Relaxed structures from a DFT study of the aqueous cleavage of the Zn-O bond of Zn(OH)(H2O)2-OZn(OH)(H2O)2 (a cluster model of an oxide of In, Ga, Zn or Sn, such as IGZO or ITO) by F⁻; 3 further explicit waters

They can include metastable forms and fragments. Learned potentials proposed many of the starting structures.

The reactants' complex (1 F, 16 H, 10 O and 2 Zn atoms, charge -1, singlet), relaxed in B3LYP-D4 in a continuum of water:
29
pbc="F F F"
O -1.941 -1.893 1.842
Zn -0.814 -1.213 0.443
O -1.742 0.278 -0.625
O -0.255 -2.526 -1.037
O 0.964 -0.542 0.928
Zn 2.093 0.088 -0.58
O 1.445 -0.982 -2.117
O 1.391 2.028 -0.917
O 3.985 0.342 -0.317
F -0.787 2.461 0.282
O -0.694 0.193 -3.124
O -1.924 0.012 3.664
O 0.125 1.579 2.611
H -2.842 -2.044 1.521
H -1.422 0.269 -1.568
H -1.428 1.162 -0.258
H -0.962 -2.743 -1.664
H 0.462 -2.004 -1.567
H 2.148 -1.325 -2.685
H 1.243 2.207 -1.859
H 0.511 2.231 -0.453
H 4.416 -0.505 -0.14
H -0.608 1.063 3.021
H 0.179 -0.212 -2.837
H -0.475 1.084 -3.435
H 0.83 0.176 1.583
H -1.675 -0.4 4.504
H -1.961 -0.745 2.998
H -0.261 1.962 1.783

The products' complex (1 F, 16 H, 10 O and 2 Zn atoms, charge -1, singlet), relaxed in B3LYP-D4 in a continuum of water:
29
pbc="F F F"
O -0.869 3.126 -1.196
Zn 0.108 1.756 -0.257
O 1.723 1.734 0.803
O 0.437 0.429 -1.831
O -1.26 0.752 0.921
Zn 0.986 -2.056 0.793
O 2.551 -0.702 0.631
O -2.156 1.331 -2.775
O -0.083 -1.907 -0.846
F -0.044 -1.137 2.215
O 1.252 0.963 3.377
O -2.49 -0.819 -0.91
O 1.777 -3.7 1.389
H -1.391 3.665 -0.586
H 2.273 0.283 0.669
H 2.371 2.404 0.543
H -0.298 0.605 -2.453
H 0.279 -0.522 -1.501
H 3.037 -0.809 -0.201
H -2.423 0.618 -2.159
H -1.809 2.058 -2.188
H -1.862 0.244 0.319
H 0.089 -2.646 -1.447
H 1.475 1.369 2.504
H 0.79 0.142 3.106
H -1.64 -1.357 -0.907
H -3.204 -1.427 -0.67
H 1.198 -4.447 1.185
H -0.817 0.048 1.473

An intermediate (1 F, 16 H, 10 O and 2 Zn atoms, charge -1, singlet), relaxed in B3LYP-D4 in a continuum of water:
29
pbc="F F F"
O -2.183 2.253 -0.609
Zn -0.599 1.154 -0.506
O 1.085 1.48 0.43
O -0.081 0.889 -2.527
O -0.961 -0.751 0.033
Zn 0.503 -1.897 -0.709
O 2.091 -0.908 0.198
O -2.563 1.958 -3.22
O 0.482 -1.646 -2.625
F 0.608 -3.618 0.155
O 1.584 -2.549 2.445
O 0.682 1.603 3.036
O -0.6 -0.861 2.744
H -2.005 3.167 -0.344
H 1.798 0.056 0.329
H 1.597 2.205 0.044
H -0.903 1.102 -3.023
H 0.14 -0.092 -2.681
H 2.137 -1.313 1.093
H -3.306 1.349 -3.343
H -2.52 2.127 -2.229
H -1.84 -1.041 -0.252
H 1.328 -1.871 -3.038
H 1.25 -3.104 1.703
H 0.809 -1.976 2.663
H 0.89 1.614 2.053
H 1.538 1.491 3.476
H -0.789 -0.827 1.771
H -0.172 0.006 2.933
